Relaxed structures: Ti3Sn on amorphous Al2O3

The learned potential PET-MAD made the oxide and the electrode by melting and quenching. DFT then relaxed the atoms toward forces of 0.1 eV/Å.

A periodic stack of oxide and electrode (Al58O87Sn15Ti46), relaxed in r2SCAN:
206
Lattice="10.5 0 0 0 10.5 0 0 0 27.7816" pbc="T T T"
Al 3.263 9.326 0.022
Al 2.661 6.305 0.088
O 9.083 2.462 0.232
O 4.638 10.307 0.203
Al 1.716 3.113 0.407
O 0.995 6.712 0.384
O 9.084 8.404 0.431
O 6.619 6.745 0.492
Al 8.626 10.198 0.543
O 3.483 2.524 0.724
O 9.225 5.873 0.662
Al 4.89 1.374 0.813
O 1.086 1.453 1.234
O 0.336 3.984 1.241
Al 5.377 5.779 1.305
Al 7.718 7.777 1.365
O 2.274 9.241 1.396
O 3.764 6.424 1.564
O 7.216 9.42 1.596
Al 0.182 5.711 1.817
O 8.871 0.685 2.041
Al 9.482 2.409 2.007
O 6.072 1.454 2.132
O 8.162 3.494 2.62
O 6.066 4.989 2.679
Al 7.187 0.122 2.879
O 7.644 7.038 2.942
Al 1.168 1.095 2.954
O 1.39 6.377 2.979
Al 2.376 9.449 3.06
Al 7.94 5.219 3.245
Al 3.099 6.571 3.174
Al 6.736 2.634 3.303
O 9.701 5.582 3.415
O 2.835 0.662 3.52
O 0.18 2.422 3.481
O 0.673 9.959 3.531
O 3.147 8.171 3.955
O 3.614 5.194 4.08
O 6.273 9.511 4.107
O 7.562 1.316 4.217
Al 6.92 7.828 4.338
O 5.477 3.114 4.379
Al 5.424 4.921 4.454
Al 0.425 6.28 4.511
O 5.602 6.737 4.823
O 7.385 4.843 4.897
Al 0.513 3.137 5.118
Al 0.409 9.556 5.242
Al 2.916 0.972 5.328
O 1.135 4.857 5.371
O 0.809 7.808 5.356
O 8.134 7.998 5.521
O 1.995 2.386 5.589
Al 2.944 4.968 5.738
Al 5.646 10.116 5.707
Al 2.776 8.294 5.767
O 4.608 1.074 5.866
Al 8.232 1.363 5.873
O 9.44 2.844 5.873
O 2.082 9.958 5.853
O 9.57 10.419 5.988
Al 5.345 2.742 6.16
Al 8.171 4.078 6.281
O 4.509 4.323 6.279
O 3.237 6.66 6.344
O 4.57 8.811 6.268
Al 5 7.085 6.457
O 7.083 2.682 6.583
O 7.13 10.476 6.605
Al 8.399 9.225 6.689
O 8.868 5.265 7.372
O 6.237 6.542 7.532
O 8.76 8.29 8.098
Al 7.954 6.664 8.169
Ti 9.915 5.063 9.117
Ti 5.634 5.742 9.274
Sn 1.765 6.545 9.527
Sn 5.07 3.032 9.57
Ti 5.25 0.207 9.787
Ti 9.806 8.023 9.879
Sn 2.608 9.669 10.096
Ti 6.711 8.43 10.528
Sn 8.229 0.302 10.69
Ti 7.965 3.564 10.702
Sn 0.577 2.896 10.81
Ti 7.96 6.181 10.838
Ti 4.251 7.225 11.057
Ti 3.181 1.73 11.183
Ti 2.939 4.711 11.236
Ti 0.327 10.489 11.802
Ti 5.649 4.813 11.853
Ti 6.059 1.672 11.984
Ti 10.457 5.53 11.964
Ti 1.598 8.01 12.14
Ti 4.805 9.706 12.245
Ti 9.308 8.043 12.57
Ti 9.128 2.155 12.9
Sn 6.405 7.339 13.107
Ti 8.134 4.881 13.175
Ti 3.498 6.249 13.543
Ti 2.217 0.768 13.574
Sn 4.053 3.26 13.559
Ti 7.507 10.363 13.603
Ti 1.152 3.399 13.809
Ti 6.8 2.973 14.336
Ti 3.305 8.904 14.328
Ti 0.581 9.198 14.344
Ti 4.971 0.717 14.51
Ti 0.72 6.205 14.639
Ti 9.373 3.82 15.209
Ti 5.659 5.542 15.237
Ti 10.256 1.272 15.266
Ti 8.499 6.769 15.284
Ti 5.929 8.888 15.387
Sn 2.927 4.969 16.004
Sn 8.746 9.41 15.983
Ti 2.389 0.353 16.153
Ti 7.089 1.194 16.265
Ti 4.824 2.772 16.435
Ti 3.652 7.632 16.669
Ti 0.731 8.213 16.742
Ti 1.125 3.019 16.86
Ti 7.103 4.331 17.077
Sn 10.001 5.511 17.359
Sn 6.488 7.181 17.516
Ti 4.997 10.357 17.511
Ti 0.142 0.19 17.885
Sn 9.045 2.52 18
Ti 4.677 4.962 18.245
Ti 1.919 6.343 18.337
Sn 3.118 1.868 18.561
Ti 9.284 7.945 18.58
Sn 2.531 9.323 18.656
Ti 6.135 2.381 18.912
Sn 7.672 10.405 18.917
Al 6.771 5.928 20.075
O 4.985 5.541 20.174
O 2.13 6.431 20.248
O 9.794 7.659 20.526
O 5.701 2.821 20.632
O 6.856 7.612 20.93
Al 3.633 6.074 21.101
O 7.97 5.272 21.151
Al 0.759 6.956 21.215
Al 7.238 0.331 21.605
Al 8.47 8.032 21.648
O 0.274 5.397 22.032
O 4.149 7.472 22.08
Al 5.706 8.268 22.093
Al 5.973 3.051 22.282
O 8.29 9.624 22.25
O 5.547 10.048 22.254
Al 9.063 5.185 22.438
O 7.323 1.843 22.634
O 2.963 5.322 22.568
O 1.366 7.804 22.634
O 6.096 4.491 23.189
O 9.079 7.083 23.198
O 4.688 2.178 23.275
Al 1.419 4.945 23.302
Al 4.592 0.361 23.462
Al 2.954 7.061 23.477
O 6.499 7.575 23.52
O 9.222 3.884 23.566
Al 8.361 2.45 23.938
O 2.856 0.717 23.966
O 1.541 3.323 24.025
Al 5.914 5.945 24.023
Al 3.083 2.498 24.111
Al 0.23 7.55 24.128
O 1.484 6.285 24.497
O 3.349 8.661 24.451
O 0.461 9.373 24.588
O 9.711 1.534 24.749
O 4.33 6.347 24.669
Al 7.951 7.63 24.7
Al 2.133 9.863 24.845
O 5.445 0.419 25.034
O 8.08 9.441 25.091
O 7.229 2.5 25.292
Al 0.271 2.971 25.309
O 7.137 6.094 25.344
Al 9.605 10.307 25.309
Al 5.52 2.158 25.373
O 3.987 3.054 25.517
O 9.618 7.351 25.643
Al 4.41 7.799 25.627
Al 6.602 9.956 26.012
O 5.916 8.403 26.122
O 10.2 4.327 26.164
O 1.285 2.223 26.617
O 2.214 10.157 26.594
Al 6.75 5.579 26.936
O 3.387 7.694 27.049
O 9.996 10.451 27.05
Al 7.507 2.367 27.132
O 7.446 0.501 27.172
O 5.636 2.36 27.235
Al 4.101 3.631 27.209
O 7.61 4.169 27.324
Al 1.019 0.664 27.43
Al 9.976 7.146 27.352
O 2.58 4.584 27.5
O 5.12 5.035 27.468
Al 9.373 4.22 27.655

A periodic stack of oxide and electrode (Al58O87Sn15Ti46), relaxed in r2SCAN:
206
Lattice="10.5 0 0 0 10.5 0 0 0 26.9114" pbc="T T T"
O 2.327 1.579 0.207
O 7.098 2.369 0.236
O 6.778 7.412 0.495
O 2.163 9.594 0.646
Al 8.241 1.074 0.728
Al 2.09 7.788 0.716
Al 0.277 9.802 0.859
O 4.034 7.802 0.982
Al 6.908 4.03 1.147
O 0.26 3.027 1.176
O 5.072 3.495 1.154
Al 1.368 4.496 1.275
Al 2.412 0.595 1.63
O 2.163 6.208 1.553
O 0.387 8.101 1.55
O 10.357 5.199 2.073
Al 7.112 7.048 2.242
O 0.812 0.351 2.294
O 8.642 0.454 2.266
O 6.537 5.403 2.326
O 7.936 3.464 2.45
Al 9.678 3.593 2.455
Al 4.076 3.217 2.604
O 3.645 1.429 2.716
O 2.527 4.069 2.712
Al 10.381 6.855 2.673
Al 4.364 7.954 2.693
O 6.066 8.249 3.024
O 8.662 7.127 3.082
Al 2.491 5.772 3.221
Al 9.958 0.703 3.39
O 3.546 9.287 3.516
O 3.98 6.526 3.736
O 9.995 2.475 3.797
Al 7 4.364 3.909
Al 4.178 0.413 4.043
O 1.135 6.596 3.964
O 4.953 3.671 4.084
O 5.891 0.239 4.523
O 8.841 4.878 4.566
Al 6.28 9.01 4.657
O 10.05 10.164 4.744
O 6.644 5.942 4.873
Al 8.353 6.627 4.892
O 7.36 2.936 5.041
Al 9.122 3.225 5.161
Al 5.013 6.414 5.281
O 7.733 8.403 5.28
Al 3.236 8.913 5.385
O 4.894 8.197 5.503
O 3.307 0.178 5.553
Al 6.654 1.471 5.722
Al 4.289 3.565 5.806
Al 0.928 6.686 5.773
O 9.781 7.284 5.754
Al 9.306 9.046 5.808
O 2.711 2.809 6.237
O 1.97 8.085 6.16
O 1.125 5.069 6.292
O 5.1 2.064 6.37
O 4.324 5.247 6.377
O 8.006 0.71 6.462
O 10.074 2.598 6.479
Al 1.134 3.449 6.864
Al 3.463 1.286 7.008
Al 9.568 0.964 7.308
O 9.912 9.546 7.4
Ti 1.432 9.742 8.043
Ti 4.047 5.843 8.479
Sn 6.338 7.825 8.498
O 1.038 3.078 8.597
Ti 9.527 9.208 9.401
Sn 1.473 6.927 9.469
Sn 7.963 1.256 9.649
Sn 4.617 3.44 9.621
Ti 3.401 0.69 9.741
Ti 0.599 1.444 9.653
Ti 1.807 4.154 9.909
Ti 4.064 8.391 10.077
Sn 8.498 6.613 10.21
Ti 5.861 5.956 10.591
Ti 1.564 9.411 10.63
Ti 6.891 9.215 10.887
Ti 8.152 3.772 11.368
Ti 3.366 5.797 11.371
Ti 5.804 1.401 11.501
Ti 3.025 2.413 11.839
Ti 0.103 5.788 11.86
Sn 0.337 2.959 12.089
Ti 9.683 8.512 12.115
Sn 8.594 0.702 12.386
Ti 3.766 10.236 12.352
Sn 5.51 3.969 12.531
Sn 5.105 7.732 12.745
Ti 1.025 0.177 12.778
Ti 1.991 7.832 12.901
Ti 7.675 6.118 12.982
Ti 2.028 4.762 13.637
Ti 6.288 10.214 13.621
Ti 9.332 4.166 14.029
Ti 4.514 1.811 14.249
Ti 7.215 2.495 14.245
Ti 10.124 6.776 14.228
Ti 1.677 2.197 14.624
Ti 4.654 5.593 14.581
Ti 8.793 9.178 14.661
Ti 4 9.206 15.003
Ti 9.755 1.427 15.06
Ti 1.13 9.633 15.268
Ti 6.521 7.797 15.378
Sn 2.284 6.896 15.606
Ti 6.489 0.355 16.096
Ti 7.836 5.389 16.137
Ti 0.23 4.234 16.194
Ti 2.913 4.026 16.368
Sn 5.69 3.42 16.463
Sn 3.313 0.861 16.727
Ti 10.027 7.256 16.738
Ti 8.416 2.76 17.059
Ti 4.943 6.243 17.169
Sn 9.607 10.053 17.298
Ti 0.769 1.934 17.371
Sn 5.135 8.941 17.647
Ti 2.036 8.894 17.86
Ti 7.641 7.311 18.06
Sn 1.763 5.906 18.332
Ti 9.416 4.871 18.666
Ti 6.702 4.58 18.85
Ti 10.182 7.807 19.284
Al 3.372 0.49 19.534
O 2.101 9.705 19.705
O 7.501 0.92 19.842
O 4.603 1.821 19.756
O 8.067 8.422 19.773
Al 8.799 2.374 20.155
O 10.144 3.694 20.235
O 5.047 4.39 20.218
O 9.969 0.963 20.328
Al 8.668 10.093 20.259
O 2.076 1.686 20.374
Al 5.895 0.886 20.523
O 4.704 10.034 20.584
Al 0.898 0.012 20.717
Al 3.895 3.116 20.668
Al 7.618 6.887 20.68
Al 1.118 3.106 20.944
O 10.284 8.973 20.983
O 5.684 7.176 21.056
O 2.501 4.227 21.201
O 7.27 5.164 21.427
Al 5.534 5.49 21.447
Al 4.776 8.589 21.545
O 8.441 2.564 22.017
O 8.294 10.108 22.041
O 6.165 1.419 22.152
O 8.157 7.429 22.325
O 1.206 0.012 22.514
O 4.075 2.842 22.497
Al 8.238 4.225 22.541
O 3.314 8.517 22.603
Al 9.355 8.738 22.606
O 0.769 2.783 22.687
Al 3.257 4.351 22.823
Al 7.81 1.076 22.95
O 4.75 5.33 23.036
O 5.7 8.92 23.051
Al 1.798 9.051 23.311
O 9.636 4.891 23.403
Al 0.499 1.258 23.53
Al 5.2 1.903 23.578
Al 7.071 7.994 23.619
O 0.327 8.12 23.594
Al 0.546 4.024 23.912
Al 4.233 9.341 24.044
O 4.104 0.635 24.137
O 9.38 0.824 24.058
O 7.327 4.292 24.094
O 2.122 4.875 24.055
O 8.383 8.881 24.372
O 6.683 1.063 24.452
Al 5.689 5.015 24.598
O 6.614 6.718 24.817
O 1.46 1.544 24.943
O 2.572 9.454 24.855
O 5.079 3.301 25.029
Al 8.809 4.584 25.145
Al 0.12 7.591 25.302
O 10.197 3.477 25.395
Al 9.057 10.199 25.45
O 5.221 8.942 25.541
Al 2.924 0.655 25.606
O 9.368 6.367 25.615
Al 2.652 5.512 25.696
Al 6.09 0.007 25.756
O 4.402 5.965 25.753
O 1.692 7.015 25.986
Al 7.745 6.625 26.197
O 10.247 9.061 26.174
Al 0.715 2.31 26.501
Al 5.127 7.469 26.525
O 4.75 0.872 26.563
Al 5.363 2.503 26.61
O 2.018 4.207 26.608
O 7.623 4.897 26.621
O 7.619 10.271 26.578
O 9.9 0.89 26.801

A periodic stack of oxide and electrode (Al58O87Sn15Ti46), relaxed in r2SCAN:
206
Lattice="10.5 0 0 0 10.5 0 0 0 27.3217" pbc="T T T"
O 8.875 8.047 0.006
O 1.184 0.498 0.291
O 6.661 10.267 0.29
O 8.843 1.618 0.497
O 6.294 7.141 0.475
Al 7.061 5.581 0.559
Al 10.018 6.862 0.702
Al 7.222 8.603 0.688
Al 10.373 1.207 1.219
Al 2.689 1.138 1.281
O 5.574 4.739 1.296
Al 4.081 5.868 1.254
Al 2.518 8.504 1.492
O 8.604 6.008 1.554
O 1.022 7.4 1.639
Al 7.677 0.644 1.728
O 3.669 2.477 1.974
O 6.569 1.934 2.121
Al 5.357 3.125 2.225
O 3.823 7.461 2.203
O 2.783 5.02 2.266
O 7.558 9.316 2.312
O 2.779 10.1 2.329
O 1.136 1.874 2.389
O 9.427 0.603 2.612
Al 1.628 6.197 2.925
O 0.057 5.542 3.343
Al 8.799 5.839 3.266
Al 2.967 3.348 3.376
Al 0.119 1.154 3.763
O 4.733 3.865 3.759
O 8.496 4.262 4.016
Al 7.46 8.834 4.012
Al 2.765 0.001 4.107
Al 4.112 7.7 4.076
O 2.235 7.261 4.2
O 8.46 7.256 4.224
O 5.932 7.94 4.274
O 3.213 1.665 4.482
O 1.76 4.083 4.53
Al 10.387 4.209 4.524
O 1.048 10.437 4.665
O 10.313 2.448 4.871
O 3.73 9.294 4.932
O 7.812 10.191 5.053
Al 4.93 4.651 5.303
O 4.388 6.338 5.301
O 5.923 1.846 5.734
O 10.465 8.092 5.704
Al 7.974 4.15 5.752
Al 1.601 7.387 5.847
O 6.523 5.145 5.867
Al 5.984 7.084 5.897
Al 4.242 1.872 5.958
O 9.491 5.222 6.035
Al 9.072 7.04 5.964
Al 7.333 0.954 6.183
O 3.815 3.634 6.266
Al 2.156 4.21 6.267
Al 0.486 9.723 6.272
O 8.351 2.559 6.502
O 1.631 5.847 6.601
Al 10.119 2.219 6.67
O 7.549 7.575 6.654
O 2.027 8.853 6.847
Al 3.802 9.348 6.884
O 5.287 8.374 7.017
O 10.191 0.537 7.073
O 3.74 0.624 7.123
O 0.867 3.392 7.159
O 7.263 0.069 7.799
Al 6.897 8.695 7.988
Ti 0.4 5.281 8.192
Sn 9.776 8.006 8.911
Ti 3.666 0.623 9.157
Sn 5.117 3.216 9.234
Ti 8.909 0.16 9.318
Sn 3 6.347 9.324
Ti 1.898 8.937 9.409
Ti 6.207 0.507 9.572
Sn 8.389 5.407 9.599
Ti 2.354 3.623 9.759
Ti 4.766 8.498 9.875
Ti 5.699 5.823 10.189
Sn 1.067 0.992 10.275
Ti 10.339 3.669 10.612
Ti 7.503 8.011 10.663
Ti 7.566 2.784 10.761
Ti 0.55 6.302 10.777
Ti 10.166 9.123 11.626
Ti 7.621 0.003 11.832
Ti 3.39 5.006 11.796
Ti 4.76 2.375 11.871
Ti 2.838 7.966 11.878
Ti 4.465 10.191 11.954
Ti 9.805 1.784 12.417
Ti 8.886 5.196 12.448
Ti 2.254 2.501 12.516
Sn 6.141 4.694 12.669
Ti 5.553 7.464 12.882
Ti 1.772 10.465 12.963
Ti 0.886 4.518 13.057
Ti 0.628 7.155 13.425
Ti 6.978 2.178 13.456
Sn 8.333 7.866 13.532
Sn 3.189 6.329 14.202
Sn 6.112 10.053 14.272
Ti 3.844 1.25 14.434
Ti 4.212 3.798 14.572
Sn 9.237 3.46 14.704
Ti 3.427 9.01 14.702
Ti 8.712 0.593 14.794
Ti 0.08 9.268 14.751
Ti 1.174 1.873 15.084
Ti 7.088 5.482 15.296
Ti 9.564 6.193 15.581
Ti 1.576 4.654 15.873
Ti 7.008 8.254 16.178
Ti 6.78 1.792 16.31
Ti 4.736 6.627 16.429
Ti 1.645 7.428 16.365
Ti 1.823 10.323 16.586
Ti 3.47 2.521 16.906
Sn 4.789 10.416 17.011
Sn 9.547 8.54 17.263
Ti 9.47 0.922 17.443
Ti 8.774 3.719 17.364
Sn 5.643 4.156 17.387
Sn 1.008 2.776 17.975
Ti 7.601 6.101 18.138
Ti 3.23 8.502 18.106
Ti 3.029 5.571 18.227
Sn 0.109 5.825 18.336
O 9.583 0.551 19.359
Al 8.363 1.755 19.906
Al 8.858 9.475 19.893
O 2.806 8.856 20.074
O 7.203 5.658 20.184
O 3.413 5.916 20.26
O 7.092 2.982 20.353
O 10.482 8.807 20.355
O 7.51 0.082 20.5
O 4.903 0.765 20.529
O 5.499 8.237 20.633
O 1.606 1.053 20.749
Al 1.379 9.715 20.749
O 3.888 3.018 20.795
Al 3.802 7.578 20.829
Al 5.589 2.408 20.914
O 8.333 8.002 20.905
O 9.411 2.8 21.047
Al 9.98 7.152 20.958
Al 3.315 1.345 21.07
Al 6.841 7.115 21.091
Al 5.966 9.948 21.089
Al 8.091 4.302 21.234
Al 3.214 4.548 21.378
Al 0.58 2.457 21.485
O 9.426 5.501 21.646
O 1.49 4.084 21.732
O 0.773 6.965 22.356
O 1.398 9.527 22.494
Al 0.393 5.256 22.592
O 3.523 7.479 22.563
O 5.786 2.304 22.657
O 3.373 0.905 22.789
O 4.254 4.879 22.769
O 6.395 6.959 22.812
O 5.764 10 22.831
O 7.335 4.383 22.906
O 0.726 1.878 23.176
Al 1.938 7.98 23.352
Al 1.88 0.358 23.57
Al 4.969 1.046 23.633
Al 4.736 6.483 23.585
Al 5.486 3.796 23.675
Al 7.293 5.847 23.909
O 0.263 4.614 24.211
Al 5.951 9.116 24.385
O 4.413 2.597 24.624
Al 0.66 2.84 24.723
O 5.768 5.301 24.673
O 2.447 9.272 24.66
O 8.726 6.39 24.849
O 2.219 6.723 24.784
O 4.795 7.811 24.866
O 7.525 8.836 24.95
O 5.223 0.073 25.133
O 1.787 1.179 25.222
Al 8.997 8.228 25.516
O 10.487 9.122 25.517
Al 9.526 4.934 25.631
O 9.659 3.048 25.666
Al 3.174 2.264 25.781
O 2.046 3.662 25.817
Al 3.278 7.838 25.778
Al 1.913 5.464 26.033
Al 1.429 9.93 26.111
O 6.623 2.22 26.238
Al 5.65 0.865 26.644
Al 8.182 2.745 26.629
O 8.045 4.568 26.773
O 0.23 5.762 26.759
O 3.268 6.197 27.005
O 3.85 1.283 27.113
O 2.614 8.849 27.102

A periodic stack of oxide and electrode (Al58O87Sn15Ti46), relaxed in r2SCAN:
206
Lattice="10.5 0 0 0 10.5 0 0 0 26.9209" pbc="T T T"
O 7.989 2.684 0.176
Al 7.717 6.567 0.345
O 8.212 0.074 0.442
Al 4.875 4.761 0.391
O 5.97 6.093 0.523
O 5.339 2.994 0.58
O 3.179 4.898 0.91
O 3.792 8.138 1.001
O 4.597 0.383 1.092
Al 2.161 7.221 1.217
O 0.661 5.929 1.262
O 7.094 8.259 1.262
Al 0.802 1.652 1.404
Al 2.949 9.788 1.356
Al 6.848 2.793 1.568
Al 5.387 7.708 1.716
O 1.559 3.111 1.886
O 8.456 6.311 1.984
Al 8.559 0.339 2.091
O 2.168 0.735 2.062
O 1.508 8.731 2.076
Al 2.108 4.74 2.444
O 7.014 1.212 2.481
O 9.893 1.434 2.506
O 6.757 4.098 2.642
Al 10.054 5.867 2.644
O 9.23 9.339 2.602
Al 5.401 0.42 2.717
O 2.675 6.457 2.835
Al 8.204 7.934 2.796
O 5.284 9.193 2.873
Al 2.703 2.154 3.142
O 5.604 6.779 3.233
O 3.267 3.85 3.506
O 4.322 1.474 3.608
O 0.559 4.811 3.625
Al 0.377 8.781 3.578
O 9.787 7.264 3.732
Al 6.474 5.369 3.768
Al 10.366 1.306 4.237
O 1.516 1.818 4.446
Al 2.913 7.077 4.467
O 7.498 8.022 4.485
Al 5.782 8.583 4.46
O 10.385 10.118 4.725
O 1.47 7.976 4.84
O 6.037 10.467 4.929
O 7.866 5.396 4.986
Al 3.826 4.267 5.12
O 8.97 1.93 5.168
O 5.502 4.763 5.199
O 4.204 8.139 5.266
Al 4.69 1.416 5.386
Al 0.926 4.841 5.37
Al 8.895 6.928 5.359
Al 7.404 0.997 5.541
O 2.633 5.557 5.451
O 6.292 2.34 5.741
O 3.309 0.383 5.953
O 3.584 2.788 5.988
Al 6.989 4.029 5.952
O 10.385 6.029 6.063
Al 2.027 1.823 6.234
O 0.759 3.378 6.308
O 9.641 8.253 6.415
Al 9.863 9.989 6.516
Al 0.778 7.532 6.559
Al 3.542 9.262 6.566
O 8.155 0.005 6.757
Al 9.712 2.601 6.82
O 0.37 1.008 6.876
O 8.22 3.641 7.161
O 1.986 8.705 7.2
Ti 7.878 0.262 8.668
Sn 5.046 9.772 8.81
Ti 0.113 1.046 8.947
Ti 8.087 3.033 9.045
Sn 6.504 7.033 9.063
Ti 1.956 9.225 9.136
Sn 2.981 1.507 9.236
Sn 1.131 6.55 9.506
Ti 8.783 5.771 9.944
Ti 9.788 9.119 10.01
Sn 0.224 3.637 10.108
Ti 6.034 4.459 10.36
Ti 4.053 7.553 10.479
Ti 5.874 1.728 10.577
Ti 6.617 9.068 11.249
Sn 8.611 1.01 11.294
Ti 3.847 10.243 11.422
Ti 1.138 0.332 11.47
Ti 2.751 2.947 11.564
Ti 1.447 8.28 11.799
Ti 8.381 4.122 12.03
Ti 6.297 6.283 11.985
Sn 9.047 7.257 12.206
Ti 0.714 5.311 12.342
Sn 3.607 5.572 12.416
Ti 0.306 2.626 12.834
Ti 5.383 3.314 12.834
Ti 6.049 0.38 13.209
Ti 4.585 8.283 13.255
Ti 9.778 9.728 13.38
Ti 3.502 1.45 13.748
Ti 2.211 9.879 13.946
Ti 8.164 1.961 14.01
Ti 7.165 8.435 14.031
Ti 1.881 7.154 14.128
Ti 2.423 3.772 14.392
Sn 7.249 5.052 14.497
Ti 10.013 4.157 14.769
Ti 9.379 6.955 15.031
Ti 0.291 1.178 15.117
Ti 4.605 5.73 15.153
Ti 5.41 2.806 15.326
Ti 0.659 9.089 15.943
Ti 8.41 10.163 15.865
Ti 3.433 8.31 16.026
Ti 5.599 10.07 15.954
Ti 6.765 7.364 16.43
Ti 2.752 0.663 16.485
Sn 1.267 6.033 16.547
Sn 8.387 2.422 16.921
Ti 3.58 3.995 17.129
Sn 1.026 2.998 17.2
Ti 6.451 4.654 17.207
Ti 9.234 5.377 17.727
Ti 10.381 0.433 17.848
Sn 5.11 1.796 17.905
Sn 9.122 8.212 17.891
Sn 4.466 6.525 18.047
Ti 4.433 9.591 18.49
Ti 7.23 10.435 18.544
Ti 6.57 7.805 19.232
O 9.377 5.212 19.659
O 0.223 0.106 19.824
O 3.141 10.312 19.959
Al 10.442 6.709 20.108
O 1.48 7.757 20.221
O 7.974 0.952 20.305
Al 1.564 9.528 20.254
Al 3.787 1.29 20.747
Al 9.658 1.057 20.833
O 5.222 2.394 20.949
O 10.4 2.711 20.984
Al 9.226 4.062 20.953
O 1.042 5.419 21.078
O 6.559 7.223 21.095
Al 6.865 1.942 21.249
O 2.84 2.8 21.173
Al 2.451 6.74 21.414
O 7.712 3.423 21.511
Al 1.376 3.675 21.506
O 3.702 5.449 21.52
O 9.65 7.296 21.61
Al 4.383 3.797 21.745
O 3.881 7.924 21.707
Al 5.104 6.583 22.072
Al 8.012 7.55 22.115
O 1.643 9.832 22.066
O 4.084 0.453 22.408
O 5.836 4.855 22.364
O 9.498 0.344 22.505
O 9.332 4.821 22.552
Al 3.325 9.341 22.575
O 6.685 1.197 22.893
Al 7.575 4.728 22.931
Al 0.24 5.887 22.973
O 1.699 7.017 23.009
O 1.135 4.071 23.212
O 7.373 8.865 23.158
Al 0.55 10.455 23.279
Al 7.91 0.007 23.37
O 7.68 6.444 23.426
O 4.49 3.15 23.47
Al 5.003 1.464 23.558
O 5.224 6.622 23.959
O 1.127 1.399 24.217
Al 5.234 4.724 24.202
O 3.224 8.881 24.263
Al 0.548 3.095 24.526
Al 6.706 7.598 24.455
O 6.97 4.184 24.617
O 0.02 6.526 24.639
Al 1.483 7.779 24.652
O 0.694 9.463 24.727
O 9.372 2.738 25.013
O 8.181 0.108 25.065
O 4.777 0.828 25.208
Al 4.202 9.577 25.53
O 4.219 4.59 25.649
O 5.832 8.925 25.597
Al 1.406 0.389 25.7
Al 8.265 3.893 25.795
O 1.023 4.239 25.864
O 7.906 7.679 25.856
Al 8.895 1.299 26.194
Al 0.253 5.867 26.284
O 1.689 7.144 26.346
O 2.765 2.239 26.399
Al 2.664 3.978 26.377
Al 7.425 9.31 26.414
O 8.923 5.333 26.533
O 2.724 10.062 26.502
O 0.157 1.08 26.779
Al 4.357 1.635 26.778
